Relaxed structures: Fm-3m KH(100) on Pnma YScO3(001)

6 cells of KH(100) on 2 of YScO3(001), with [011] along [010]; the film is strained by −0.8% and −4.2% in the plane and +0.5% along its normal. The learned potential PET-MAD placed the film on the substrate, for up to three pairs of terminations. DFT then relaxed up to 6 Å on each side of the interface, with the rest of the substrate held and the rest of the film rigid, and the same atoms of each slab alone.

The interface (42 H, 42 K, 84 O, 28 Sc and 28 Y atoms), relaxed in r2SCAN+rVV10:
224
Lattice="0 7.8883 0 -11.4296 0 0 0 0 51.2" pbc="T T F"
O -9.337 0.181 6.885
O -3.622 0.181 6.885
O -9.34 3.762 6.881
O -3.625 3.762 6.881
O -11.103 5.915 7.15
O -5.389 5.915 7.15
Y -8.353 1.974 7.622
Y -2.638 1.974 7.622
Sc -11.206 3.983 7.666
Sc -5.491 3.983 7.666
Y -8.82 5.918 7.653
Y -3.105 5.918 7.653
Sc -11.205 7.848 7.671
Sc -5.49 7.848 7.671
O -6.083 1.972 7.917
O -0.369 1.972 7.917
O -7.368 4.486 8.738
O -1.653 4.486 8.738
O -7.363 7.343 8.74
O -1.648 7.343 8.74
O -10.348 4.363 9.428
O -4.633 4.363 9.428
O -10.343 7.458 9.428
O -4.629 7.458 9.428
O -8.898 1.971 9.696
O -3.183 1.971 9.696
Y -6.072 5.912 10.207
Y -0.357 5.912 10.207
Sc -8.53 3.961 10.373
Sc -2.815 3.961 10.373
Sc -8.528 7.87 10.374
Sc -2.813 7.87 10.374
Y -11.048 1.973 10.483
Y -5.333 1.973 10.483
O -8.233 5.916 11.075
O -2.518 5.916 11.075
O -6.818 0.572 11.413
O -1.103 0.572 11.413
O -6.818 3.376 11.412
O -1.103 3.376 11.412
O -9.674 0.532 12.045
O -3.959 0.532 12.045
O -9.674 3.413 12.045
O -3.959 3.413 12.045
O -11.104 5.916 12.368
O -5.389 5.916 12.368
Y -8.208 1.972 12.968
Y -2.494 1.972 12.968
Sc -5.715 0 13.071
Sc 0 0 13.071
Sc -5.715 3.944 13.071
Sc 0 3.944 13.071
Y -8.936 5.916 13.173
Y -3.221 5.916 13.173
O -6.041 1.972 13.773
O -0.326 1.972 13.773
O -7.471 4.476 14.096
O -1.756 4.476 14.096
O -7.471 7.357 14.096
O -1.756 7.357 14.096
O -10.328 4.476 14.754
O -4.613 4.476 14.754
O -10.328 7.357 14.754
O -4.613 7.357 14.754
O -8.898 1.972 15.077
O -3.183 1.972 15.077
Y -6.079 5.916 15.677
Y -0.364 5.916 15.677
Sc -8.572 0 15.779
Sc -2.857 0 15.779
Sc -8.572 3.944 15.779
Sc -2.857 3.944 15.779
Y -11.066 1.972 15.882
Y -5.351 1.972 15.882
O -8.246 5.916 16.481
O -2.531 5.916 16.481
O -6.816 0.532 16.804
O -1.102 0.532 16.804
O -6.816 3.413 16.804
O -1.102 3.413 16.804
O -9.674 0.532 17.462
O -3.959 0.532 17.462
O -9.674 3.413 17.462
O -3.959 3.413 17.462
O -11.104 5.916 17.785
O -5.389 5.916 17.785
Y -8.208 1.972 18.385
Y -2.494 1.972 18.385
Sc -5.715 0 18.488
Sc 0 0 18.488
Sc -5.715 3.944 18.488
Sc 0 3.944 18.488
Y -8.936 5.916 18.59
Y -3.221 5.916 18.59
O -6.041 1.972 19.19
O -0.326 1.972 19.19
O -7.471 4.476 19.513
O -1.756 4.476 19.513
O -7.471 7.357 19.513
O -1.756 7.357 19.513
O -10.299 4.475 20.146
O -10.281 7.291 20.12
O -4.612 4.481 20.172
O -4.627 7.394 20.181
O -8.904 1.977 20.502
O -3.16 1.976 20.508
Y -6.071 5.929 21.053
Y -0.374 5.907 21.111
Sc -2.846 0.015 21.21
Sc -8.598 3.947 21.166
Sc -2.845 3.932 21.215
Sc -8.645 7.877 21.189
Y -5.304 1.928 21.291
Y -11.063 2.062 21.315
O -8.214 5.904 21.892
O -2.569 5.927 21.853
O -0.988 0.408 22.003
O -0.956 3.69 22.044
O -6.845 0.523 22.183
O -6.828 3.357 22.184
O -9.759 0.664 22.833
O -4.028 0.474 22.9
O -4.009 3.365 22.878
O -9.666 3.51 22.933
O -5.435 5.873 23.294
O -11.069 5.996 23.315
Y -8.163 1.971 23.749
Sc -0.178 0.093 23.752
Sc -5.829 3.88 23.798
Sc -5.915 7.851 23.826
Sc -0.203 3.999 23.887
Y -8.821 5.7 23.977
Y -3.136 5.94 23.97
Y -2.782 1.933 24.218
O -0.492 2.031 24.372
O -5.877 1.904 24.519
O -2.04 4.234 24.736
O -7.759 7.564 24.746
O -1.974 7.635 24.675
O -7.613 4.037 24.808
H -10.479 4.912 25.673
H -4.272 5.944 26.005
H -3.349 1.835 26.495
K -1.173 3.312 27.006
K -5.693 3.574 26.996
K -5.823 7.722 27.096
K -8.967 3.585 27.241
K -1.826 7.501 27.167
K -9.046 7.583 27.187
H -11.108 1.228 27.61
H -7.394 1.689 27.757
H -7.378 5.625 27.791
H -1.605 3.704 29.938
K -3.504 1.685 30.133
H -1.689 7.495 30.124
K -11.102 1.603 30.193
H -5.353 3.603 30.244
K -3.59 5.581 30.237
H -5.33 7.609 30.167
K -7.351 1.659 30.293
H -9.313 3.658 30.268
K -11.105 5.632 30.308
K -7.309 5.596 30.299
H -9.251 7.529 30.349
H -11.138 1.655 33.071
H -7.328 1.655 33.071
H -3.518 1.655 33.071
K -9.233 3.627 33.071
K -5.423 3.627 33.071
K -1.613 3.627 33.071
H -11.138 5.599 33.071
H -7.328 5.599 33.071
H -3.518 5.599 33.071
K -9.233 7.571 33.071
K -5.423 7.571 33.071
K -1.613 7.571 33.071
K -11.138 1.655 35.897
K -7.328 1.655 35.897
K -3.518 1.655 35.897
H -9.233 3.627 35.897
H -5.423 3.627 35.897
H -1.613 3.627 35.897
K -11.138 5.599 35.897
K -7.328 5.599 35.897
K -3.518 5.599 35.897
H -9.233 7.571 35.897
H -5.423 7.571 35.897
H -1.613 7.571 35.897
H -11.138 1.655 38.724
H -7.328 1.655 38.724
H -3.518 1.655 38.724
K -9.233 3.627 38.724
K -5.423 3.627 38.724
K -1.613 3.627 38.724
H -11.138 5.599 38.724
H -7.328 5.599 38.724
H -3.518 5.599 38.724
K -9.233 7.571 38.724
K -5.423 7.571 38.724
K -1.613 7.571 38.724
K -11.132 1.66 41.534
K -7.322 1.66 41.534
K -3.512 1.66 41.534
H -9.23 3.633 41.535
H -5.42 3.633 41.535
H -1.61 3.633 41.535
K -11.132 5.604 41.534
K -7.322 5.604 41.534
K -3.512 5.604 41.534
H -9.23 7.577 41.535
H -5.42 7.577 41.535
H -1.61 7.577 41.535
H -11.145 1.656 44.318
H -7.335 1.656 44.318
H -3.526 1.656 44.318
H -11.145 5.6 44.318
H -7.335 5.6 44.318
H -3.526 5.6 44.318
K -9.234 3.628 44.372
K -5.424 3.628 44.372
K -1.614 3.628 44.372
K -9.234 7.572 44.372
K -5.424 7.572 44.372
K -1.614 7.572 44.372

The strained slab of Fm-3m KH(100) alone (42 H and 42 K atoms), relaxed in r2SCAN+rVV10:
84
Lattice="0 7.8883 0 -11.4296 0 0 0 0 30.24" pbc="T T F"
K -9.245 3.635 6.643
K -5.436 3.632 6.646
K -5.433 7.577 6.647
K -1.627 7.575 6.641
H -11.148 1.663 6.71
H -7.34 1.659 6.703
H -3.521 1.652 6.709
K -1.625 3.634 6.661
H -11.155 5.604 6.706
H -7.342 5.6 6.706
H -3.533 5.599 6.707
K -9.244 7.58 6.65
K -11.137 1.663 9.497
K -7.328 1.663 9.491
K -3.522 1.66 9.489
H -9.24 3.63 9.488
H -5.431 3.63 9.486
H -1.621 3.632 9.496
K -11.14 5.602 9.492
K -7.329 5.611 9.495
K -3.518 5.607 9.493
H -9.239 7.571 9.49
H -5.432 7.579 9.486
H -1.621 7.575 9.488
H -11.137 1.663 12.297
H -7.327 1.663 12.297
H -3.517 1.663 12.297
K -9.232 3.635 12.297
K -5.422 3.635 12.297
K -1.612 3.635 12.297
H -11.137 5.607 12.297
H -7.327 5.607 12.297
H -3.517 5.607 12.297
K -9.232 7.579 12.297
K -5.422 7.579 12.297
K -1.612 7.579 12.297
K -11.137 1.663 15.124
K -7.327 1.663 15.124
K -3.517 1.663 15.124
H -9.232 3.635 15.124
H -5.422 3.635 15.124
H -1.612 3.635 15.124
K -11.137 5.607 15.124
K -7.327 5.607 15.124
K -3.517 5.607 15.124
H -9.232 7.579 15.124
H -5.422 7.579 15.124
H -1.612 7.579 15.124
H -11.137 1.663 17.951
H -7.327 1.663 17.951
H -3.517 1.663 17.951
K -9.232 3.635 17.951
K -5.422 3.635 17.951
K -1.612 3.635 17.951
H -11.137 5.607 17.951
H -7.327 5.607 17.951
H -3.517 5.607 17.951
K -9.232 7.579 17.951
K -5.422 7.579 17.951
K -1.612 7.579 17.951
K -11.131 1.668 20.76
K -7.321 1.668 20.76
K -3.511 1.668 20.76
H -9.229 3.642 20.761
H -5.419 3.642 20.761
H -1.609 3.642 20.761
K -11.131 5.613 20.76
K -7.321 5.613 20.76
K -3.511 5.613 20.76
H -9.229 7.586 20.761
H -5.419 7.586 20.761
H -1.609 7.586 20.761
H -11.144 1.664 23.545
H -7.334 1.664 23.545
H -3.524 1.664 23.545
H -11.144 5.608 23.545
H -7.334 5.608 23.545
H -3.524 5.608 23.545
K -9.233 3.636 23.599
K -5.423 3.636 23.599
K -1.613 3.636 23.599
K -9.233 7.58 23.599
K -5.423 7.58 23.599
K -1.613 7.58 23.599
